Relaxed structures from a DFT study of P substituting for Al at the Σ5 (310)[001] symmetric tilt grain boundary in CsCl-type RhAl

They can include metastable forms and reference structures, such as a clean host or a free molecule. Learned potentials proposed many of the starting structures, and made any amorphous part.

A slab (Al77PRh78), relaxed in r2SCAN with the first 24 atoms held:
156
Lattice="8.9356 0 0 0 9.419 0 0 0 38.47" pbc="T T F"
Al 1.491 3.22 15.878
Al 4.47 3.22 15.878
Al 7.448 3.22 15.878
Rh 0.002 1.298 16.538
Rh 2.98 1.298 16.538
Rh 5.959 1.298 16.538
Al 1.491 6.065 16.52
Al 4.47 6.065 16.52
Al 7.448 6.065 16.52
Rh 0.002 4.334 17.822
Rh 2.98 4.334 17.822
Rh 5.959 4.334 17.822
Al 1.491 8.882 17.813
Al 4.47 8.882 17.813
Al 7.448 8.882 17.813
Rh 0.002 1.294 19.109
Rh 2.98 1.294 19.109
Rh 5.959 1.294 19.109
Al 1.491 6.041 19.126
Al 4.47 6.041 19.126
Al 7.448 6.041 19.126
Al 1.491 3.213 19.758
Al 4.47 3.213 19.758
Al 7.448 3.213 19.758
Al 1.492 3.182 6.507
Al 4.47 3.182 6.507
Al 7.449 3.182 6.507
Rh 0.002 1.372 7.343
Rh 2.981 1.372 7.343
Rh 5.959 1.372 7.343
Al 1.491 8.888 8.114
Al 4.47 8.888 8.114
Al 7.448 8.888 8.114
Rh 0.003 4.235 8.2
Rh 2.981 4.235 8.2
Rh 5.96 4.235 8.2
Al 1.491 2.372 9.123
Al 4.47 2.372 9.122
Al 7.448 2.372 9.123
Rh 0.001 7.108 9.135
Rh 2.98 7.108 9.134
Rh 5.958 7.108 9.135
Al 1.491 5.226 9.983
Al 4.47 5.226 9.983
Al 7.448 5.226 9.983
Rh 0.002 0.482 10.09
Rh 2.98 0.482 10.09
Rh 5.959 0.482 10.09
Al 1.491 7.98 10.947
Al 4.469 7.98 10.947
Al 7.448 7.98 10.947
Rh 0.002 3.309 11.011
Rh 2.981 3.309 11.011
Rh 5.959 3.309 11.011
Al 1.491 1.411 11.94
Al 4.469 1.411 11.94
Al 7.448 1.411 11.94
Rh 0.002 6.095 11.978
Rh 2.98 6.095 11.978
Rh 5.959 6.095 11.978
Al 1.491 4.202 12.873
Al 4.47 4.202 12.873
Al 7.448 4.202 12.873
Rh 0.002 8.921 12.862
Rh 2.98 8.921 12.862
Rh 5.959 8.921 12.862
Rh 0.002 2.343 13.82
Rh 2.98 2.343 13.82
Rh 5.959 2.343 13.82
Al 1.491 7.047 13.834
Al 4.469 7.047 13.834
Al 7.448 7.047 13.834
Al 1.491 0.436 14.751
Al 4.469 0.436 14.751
Al 7.448 0.436 14.751
Rh 0.002 5.09 14.783
Rh 2.98 5.09 14.783
Rh 5.959 5.09 14.783
Rh 0.002 7.951 15.736
Rh 2.981 7.951 15.736
Rh 5.959 7.951 15.736
Rh 0.001 7.934 19.903
Rh 2.98 7.934 19.902
Rh 5.958 7.934 19.903
Al 1.491 0.421 20.873
Al 4.469 0.421 20.873
Al 7.448 0.422 20.873
Rh 0.002 5.078 20.887
Rh 2.98 5.079 20.887
Rh 5.959 5.078 20.887
Rh 0.001 2.323 21.84
Rh 2.98 2.323 21.837
Rh 5.959 2.322 21.84
Al 1.491 7.028 21.794
Al 4.469 7.028 21.794
Al 7.448 7.027 21.794
Al 1.491 4.173 22.773
Al 4.47 4.173 22.773
Al 7.448 4.174 22.774
Rh 0.002 8.91 22.781
Rh 2.98 8.909 22.778
Rh 5.959 8.91 22.781
Al 1.492 1.389 23.691
Al 4.468 1.389 23.691
Al 7.448 1.391 23.692
Rh 0.003 6.084 23.697
Rh 2.981 6.083 23.698
Rh 5.958 6.084 23.697
Al 1.495 7.978 24.645
Al 4.466 7.978 24.646
Al 7.448 7.977 24.644
Rh 0.002 3.261 24.67
Rh 2.98 3.258 24.662
Rh 5.959 3.261 24.67
Rh 0.002 0.459 25.598
Rh 2.98 0.456 25.599
Rh 5.958 0.459 25.598
Al 7.448 5.15 25.592
Al 1.494 5.15 25.597
Al 4.466 5.15 25.597
Rh 0.006 7.05 26.51
Rh 2.98 7.049 26.521
Rh 5.954 7.05 26.51
Al 1.498 2.324 26.584
Al 4.463 2.324 26.584
Al 7.448 2.327 26.581
Rh 2.98 4.2 27.448
Rh 0.005 4.205 27.467
Rh 5.956 4.204 27.467
Al 1.488 8.974 27.486
Al 4.473 8.974 27.486
Al 7.448 8.969 27.475
Al 7.448 6.104 28.349
Al 1.488 6.101 28.412
Al 4.472 6.101 28.412
Rh 0.002 1.445 28.522
Rh 2.981 1.45 28.541
Rh 5.96 1.445 28.521
Rh 2.981 8.019 29.267
Rh 5.979 8.001 29.277
Rh 8.918 8.001 29.276
Al 1.465 3.332 29.491
Al 4.495 3.332 29.49
Al 7.448 3.334 29.484
Rh 2.98 5.191 30.177
Rh 6.025 5.291 30.221
Rh 8.871 5.292 30.222
Al 7.449 0.444 30.34
Al 1.464 0.395 30.373
Al 4.497 0.395 30.373
Al 1.583 6.938 31.214
Al 4.378 6.938 31.214
P 7.447 6.941 31.172
Rh 6.027 8.601 31.953
Rh 8.871 8.6 31.952
Rh 2.981 8.782 31.998

A slab (Al77PRh78), relaxed in r2SCAN with the first 24 atoms held:
156
Lattice="8.9356 0 0 0 9.419 0 0 0 38.47" pbc="T T F"
Al 1.491 3.22 15.878
Al 4.47 3.22 15.878
Al 7.448 3.22 15.878
Rh 0.002 1.298 16.538
Rh 2.98 1.298 16.538
Rh 5.959 1.298 16.538
Al 1.491 6.065 16.52
Al 4.47 6.065 16.52
Al 7.448 6.065 16.52
Rh 0.002 4.334 17.822
Rh 2.98 4.334 17.822
Rh 5.959 4.334 17.822
Al 1.491 8.882 17.813
Al 4.47 8.882 17.813
Al 7.448 8.882 17.813
Rh 0.002 1.294 19.109
Rh 2.98 1.294 19.109
Rh 5.959 1.294 19.109
Al 1.491 6.041 19.126
Al 4.47 6.041 19.126
Al 7.448 6.041 19.126
Al 1.491 3.213 19.758
Al 4.47 3.213 19.758
Al 7.448 3.213 19.758
Al 4.445 3.141 6.509
Al 7.473 3.142 6.51
Al 1.49 3.169 6.498
Rh 5.959 1.361 7.333
Rh 0.076 1.306 7.388
Rh 2.905 1.306 7.388
Al 4.517 8.892 8.119
Al 7.4 8.892 8.119
Rh 0.002 4.216 8.184
Rh 2.98 4.215 8.184
Rh 5.959 4.214 8.186
P 1.49 8.918 8.173
Al 4.463 2.363 9.121
Al 7.454 2.363 9.121
Rh 5.958 7.109 9.126
Rh 0.064 7.186 9.102
Rh 2.916 7.187 9.101
Al 1.49 2.425 9.159
Al 1.491 5.235 9.967
Al 4.454 5.237 9.952
Al 7.463 5.236 9.952
Rh 0.031 0.466 10.073
Rh 2.95 0.466 10.073
Rh 5.958 0.485 10.096
Al 4.462 7.976 10.941
Al 7.455 7.976 10.941
Rh 2.985 3.312 11.012
Rh 5.959 3.312 11
Rh 8.932 3.313 11.013
Al 1.49 7.971 11.012
Al 1.49 1.417 11.95
Al 4.466 1.417 11.942
Al 7.45 1.417 11.942
Rh 2.983 6.092 11.962
Rh 5.958 6.095 11.961
Rh 8.934 6.093 11.962
Al 1.491 4.202 12.874
Al 4.476 4.202 12.873
Al 7.441 4.202 12.873
Rh 2.984 8.926 12.862
Rh 5.958 8.92 12.854
Rh 8.932 8.925 12.862
Rh 0.001 2.343 13.821
Rh 2.98 2.343 13.821
Rh 5.958 2.341 13.816
Al 1.491 7.044 13.836
Al 4.471 7.044 13.83
Al 7.446 7.044 13.83
Al 1.491 0.435 14.755
Al 4.472 0.436 14.755
Al 7.445 0.436 14.754
Rh 0.001 5.092 14.777
Rh 2.981 5.092 14.777
Rh 5.959 5.091 14.779
Rh 0.001 7.95 15.732
Rh 2.981 7.95 15.732
Rh 5.959 7.949 15.732
Rh 0.001 7.935 19.903
Rh 2.979 7.935 19.903
Rh 5.958 7.935 19.903
Al 1.491 0.422 20.874
Al 4.469 0.422 20.874
Al 7.448 0.422 20.874
Rh 0.001 5.08 20.887
Rh 2.98 5.08 20.887
Rh 5.958 5.08 20.887
Rh 0.001 2.324 21.838
Rh 2.98 2.324 21.838
Rh 5.958 2.324 21.838
Al 1.491 7.029 21.795
Al 4.469 7.029 21.795
Al 7.448 7.029 21.795
Al 1.491 4.176 22.772
Al 4.469 4.176 22.772
Al 7.448 4.176 22.772
Rh 0.002 8.911 22.781
Rh 2.98 8.911 22.781
Rh 5.959 8.911 22.781
Al 1.49 1.392 23.691
Al 4.469 1.392 23.691
Al 7.448 1.392 23.691
Rh 0.002 6.087 23.699
Rh 2.98 6.087 23.699
Rh 5.959 6.087 23.699
Al 1.491 7.979 24.65
Al 4.469 7.979 24.65
Al 7.448 7.979 24.65
Rh 0.002 3.264 24.662
Rh 2.98 3.264 24.662
Rh 5.959 3.264 24.662
Rh 0.001 0.462 25.596
Rh 2.98 0.462 25.596
Rh 5.958 0.461 25.596
Al 1.49 5.155 25.599
Al 4.469 5.155 25.599
Al 7.448 5.155 25.599
Rh 0.001 7.052 26.52
Rh 2.979 7.052 26.519
Rh 5.958 7.051 26.519
Al 1.49 2.333 26.577
Al 4.469 2.333 26.577
Al 7.448 2.333 26.577
Rh 0.001 4.207 27.452
Rh 2.98 4.207 27.452
Rh 5.958 4.207 27.452
Al 1.49 8.972 27.482
Al 4.469 8.972 27.482
Al 7.447 8.972 27.482
Al 1.49 6.107 28.411
Al 4.469 6.107 28.411
Al 7.447 6.107 28.411
Rh 0.002 1.451 28.513
Rh 2.98 1.451 28.513
Rh 5.959 1.451 28.513
Rh 0.001 8.022 29.275
Rh 2.98 8.022 29.275
Rh 5.958 8.022 29.275
Al 1.49 3.332 29.484
Al 4.469 3.332 29.484
Al 7.447 3.332 29.484
Rh 0.001 5.225 30.193
Rh 2.979 5.225 30.193
Rh 5.957 5.225 30.193
Al 1.49 0.415 30.344
Al 4.469 0.415 30.344
Al 7.448 0.415 30.345
Al 1.49 6.965 31.218
Al 4.469 6.965 31.218
Al 7.447 6.965 31.218
Rh 0.001 8.77 31.983
Rh 2.979 8.77 31.983
Rh 5.958 8.77 31.983
